Relaxed point defects in Ni4Al3Ge (Im-3m)

Each is one defect in a periodic cell, named by the atoms that it adds and removes. Nearby atoms may have rearranged, and its site needn't be the most stable one. Unless it was free, the lattice is the bulk crystal's, which may come from another functional.

One interstitial H atom (Al12Ge4HNi16), relaxed in LDA with the lattice free:
33
Lattice="5.6918 5.6952 -0.0093 5.6918 0.0093 -5.6952 -5.6918 0.0093 -5.6952" pbc="T T T"
Ni 1.406 1.42 -10.009
Ni 4.25 4.268 -9.993
Ge 2.837 2.848 -8.573
Al 5.703 5.681 -8.583
Ni 1.439 1.43 -7.155
Ni 4.235 1.43 -7.155
Ni 7.135 4.226 -7.161
Ni -1.273 1.389 -7.114
Ni 1.406 4.284 -7.145
Ni 4.268 4.284 -7.145
H -2.855 1.319 -7.044
Al 0.011 2.849 -5.711
Al 5.663 2.849 -5.711
Al 2.837 2.852 -5.731
Al 2.837 5.656 -5.695
Ge 5.743 5.679 -5.718
Al 8.529 5.692 -5.731
Ge 11.315 5.679 -5.718
Ni -1.424 1.411 -4.314
Ni 1.443 1.427 -4.256
Ni 4.231 1.427 -4.256
Ni 1.381 4.289 -4.328
Ni 4.293 4.289 -4.328
Ni 7.116 4.259 -4.298
Al -0.025 2.844 -2.883
Al 5.699 2.844 -2.883
Ge 2.837 2.91 -2.949
Al 2.837 5.692 -2.891
Al 5.663 5.672 -2.888
Al 8.529 5.669 -2.882
Ni 4.231 4.217 -1.466
Ni 1.255 1.38 -1.419
Al 2.837 2.834 -0.012
